Relaxed crystal structures

Nb2P4O15 (P21), relaxed in r2SCAN:
{"group": "P2_1", "cell": {"a": 8.435, "b": 6.649, "c": 10.951, "beta": 105.79}, "sites": [["Nb", "2a", 0.1961, 0, 0.4017], ["Nb", "2a", 0.2158, 0.9766, 0.8975], ["P", "2a", 0.1732, 0.6731, 0.1432], ["P", "2a", 0.1901, 0.2971, 0.6577], ["P", "2a", 0.413, 0.6149, 0.6113], ["P", "2a", 0.4163, 0.3512, 0.1456], ["O", "2a", 0.0153, 0.5566, 0.094], ["O", "2a", 0.0355, 0.4152, 0.5983], ["O", "2a", 0.1606, 0.2149, 0.3159], ["O", "2a", 0.1707, 0.809, 0.7769], ["O", "2a", 0.1735, 0.809, 0.2534], ["O", "2a", 0.1993, 0.2271, 0.7909], ["O", "2a", 0.2193, 0.1273, 0.5739], ["O", "2a", 0.2218, 0.7826, 0.0376], ["O", "2a", 0.2815, 0.7108, 0.5113], ["O", "2a", 0.3089, 0.1986, 0.0661], ["O", "2a", 0.319, 0.5193, 0.1975], ["O", "2a", 0.3451, 0.4425, 0.6823], ["O", "2a", 0.4463, 0.0215, 0.4294], ["O", "2a", 0.464, 0.957, 0.9143], ["O", "2a", 0.4818, 0.7692, 0.7213]]}

Ta2P4O15 (P21), relaxed in r2SCAN:
{"group": "P2_1", "cell": {"a": 8.412, "b": 6.643, "c": 10.932, "beta": 105.62}, "sites": [["Ta", "2a", 0.198, 0, 0.4015], ["Ta", "2a", 0.2145, 0.9762, 0.8968], ["P", "2a", 0.1737, 0.6735, 0.1438], ["P", "2a", 0.188, 0.297, 0.6564], ["P", "2a", 0.4132, 0.6153, 0.6123], ["P", "2a", 0.4161, 0.3505, 0.1431], ["O", "2a", 0.0156, 0.5571, 0.0943], ["O", "2a", 0.0332, 0.415, 0.5981], ["O", "2a", 0.1642, 0.2158, 0.3123], ["O", "2a", 0.1709, 0.8031, 0.7762], ["O", "2a", 0.1753, 0.805, 0.2564], ["O", "2a", 0.1979, 0.2242, 0.7893], ["O", "2a", 0.2179, 0.1285, 0.5717], ["O", "2a", 0.2208, 0.7879, 0.0391], ["O", "2a", 0.2829, 0.7154, 0.5134], ["O", "2a", 0.3076, 0.2011, 0.0615], ["O", "2a", 0.3205, 0.5202, 0.1951], ["O", "2a", 0.3433, 0.4421, 0.6814], ["O", "2a", 0.4475, 0.0201, 0.4304], ["O", "2a", 0.4621, 0.956, 0.9156], ["O", "2a", 0.4851, 0.7646, 0.7243]]}

Nb2Sb4O15 (P21), relaxed in r2SCAN:
{"group": "P2_1", "cell": {"a": 8.129, "b": 5.513, "c": 14.184, "beta": 103.21}, "sites": [["Nb", "2a", 0.1926, 0, 0.4071], ["Nb", "2a", 0.1174, 0.9163, 0.8847], ["Sb", "2a", 0.2076, 0.9229, 0.1588], ["Sb", "2a", 0.2349, 0.3, 0.6552], ["Sb", "2a", 0.4574, 0.7577, 0.5806], ["Sb", "2a", 0.5182, 0.4422, 0.1895], ["O", "2a", 0.0465, 0.6522, 0.1432], ["O", "2a", 0.0432, 0.5027, 0.6518], ["O", "2a", 0.3002, 0.2855, 0.3703], ["O", "2a", -0.0033, 0.6395, 0.8478], ["O", "2a", 0.2422, 0.8508, 0.2951], ["O", "2a", 0.238, 0.1206, 0.7744], ["O", "2a", 0.1719, 0.2018, 0.5269], ["O", "2a", 0.1551, 0.9434, 0.0159], ["O", "2a", 0.2286, 0.7375, 0.4998], ["O", "2a", 0.3291, 0.2329, 0.1676], ["O", "2a", 0.4066, 0.7331, 0.1422], ["O", "2a", 0.3919, 0.5647, 0.6864], ["O", "2a", 0.4676, -0.039, 0.4698], ["O", "2a", 0.3551, 0.7993, 0.8918], ["O", "2a", 0.4381, 1.0352, 0.6702]]}

Ta2As4O15 (P21), relaxed in r2SCAN:
{"group": "P2_1", "cell": {"a": 8.717, "b": 6.84, "c": 11.231, "beta": 105.88}, "sites": [["Ta", "2a", 0.1947, 0, 0.4031], ["Ta", "2a", 0.2211, 0.9724, 0.897], ["As", "2a", 0.1618, 0.6776, 0.1389], ["As", "2a", 0.1858, 0.2868, 0.6588], ["As", "2a", 0.4096, 0.6078, 0.5946], ["As", "2a", 0.4179, 0.3476, 0.1514], ["O", "2a", -0.0006, 0.5443, 0.0835], ["O", "2a", 0.0285, 0.422, 0.5925], ["O", "2a", 0.17, 0.2243, 0.3316], ["O", "2a", 0.174, 0.8184, 0.7718], ["O", "2a", 0.1555, 0.842, 0.2455], ["O", "2a", 0.1987, 0.2278, 0.8051], ["O", "2a", 0.2145, 0.095, 0.5762], ["O", "2a", 0.2249, 0.7708, 0.0241], ["O", "2a", 0.263, 0.6913, 0.4835], ["O", "2a", 0.3079, 0.1739, 0.073], ["O", "2a", 0.3186, 0.5269, 0.2108], ["O", "2a", 0.3569, 0.4286, 0.6847], ["O", "2a", 0.4367, 0.0022, 0.442], ["O", "2a", 0.4604, 0.963, 0.9184], ["O", "2a", 0.4685, 0.7922, 0.7006]]}

Nb2As4O15 (P21), relaxed in r2SCAN:
{"group": "P2_1", "cell": {"a": 8.752, "b": 6.858, "c": 11.246, "beta": 106.03}, "sites": [["Nb", "2a", 0.193, 0, 0.4023], ["Nb", "2a", 0.2218, 0.9726, 0.8975], ["As", "2a", 0.1614, 0.6767, 0.1384], ["As", "2a", 0.1871, 0.2874, 0.6595], ["As", "2a", 0.4098, 0.608, 0.5949], ["As", "2a", 0.4179, 0.3484, 0.152], ["O", "2a", -0.0004, 0.5435, 0.0834], ["O", "2a", 0.0298, 0.4218, 0.5927], ["O", "2a", 0.1653, 0.2205, 0.3315], ["O", "2a", 0.1741, 0.823, 0.773], ["O", "2a", 0.1548, 0.8421, 0.2442], ["O", "2a", 0.1991, 0.2288, 0.8056], ["O", "2a", 0.2152, 0.0964, 0.5765], ["O", "2a", 0.2247, 0.7683, 0.0234], ["O", "2a", 0.2631, 0.6888, 0.4831], ["O", "2a", 0.3088, 0.1732, 0.0754], ["O", "2a", 0.3171, 0.5254, 0.2116], ["O", "2a", 0.3575, 0.4296, 0.6857], ["O", "2a", 0.4354, 0.005, 0.4399], ["O", "2a", 0.4616, 0.9635, 0.9178], ["O", "2a", 0.4664, 0.7938, 0.7003]]}

V2As4O15 (P21), relaxed in r2SCAN:
{"group": "P2_1", "cell": {"a": 8.413, "b": 6.684, "c": 10.992, "beta": 105.99}, "sites": [["V", "2a", 0.1866, 0, 0.4058], ["V", "2a", 0.2172, 0.9729, 0.8973], ["As", "2a", 0.1613, 0.6921, 0.1416], ["As", "2a", 0.1856, 0.2677, 0.6584], ["As", "2a", 0.4106, 0.6002, 0.5895], ["As", "2a", 0.4207, 0.3543, 0.1504], ["O", "2a", 0.0011, 0.5425, 0.083], ["O", "2a", 0.0304, 0.4172, 0.5894], ["O", "2a", 0.1522, 0.2157, 0.3505], ["O", "2a", 0.1674, 0.8288, 0.7817], ["O", "2a", 0.1507, 0.8671, 0.2466], ["O", "2a", 0.1982, 0.2203, 0.8101], ["O", "2a", 0.2068, 0.061, 0.5786], ["O", "2a", 0.2281, 0.785, 0.0235], ["O", "2a", 0.2558, 0.675, 0.4747], ["O", "2a", 0.2942, 0.1866, 0.0729], ["O", "2a", 0.3277, 0.5424, 0.2179], ["O", "2a", 0.3681, 0.4006, 0.6771], ["O", "2a", 0.4214, 0.0085, 0.4444], ["O", "2a", 0.451, 0.9691, 0.9211], ["O", "2a", 0.4551, 0.7851, 0.7022]]}
